Relaxed crystal structures

NiRh3 (P63/mmc), relaxed in OFR2:
{"group": "P6_3/mmc", "cell": {"a": 5.299, "c": 4.275}, "sites": [["Rh", "6h", 0.8311, 0.6622, 0.25], ["Ni", "2c", "1/3", "2/3", 0.25]]}
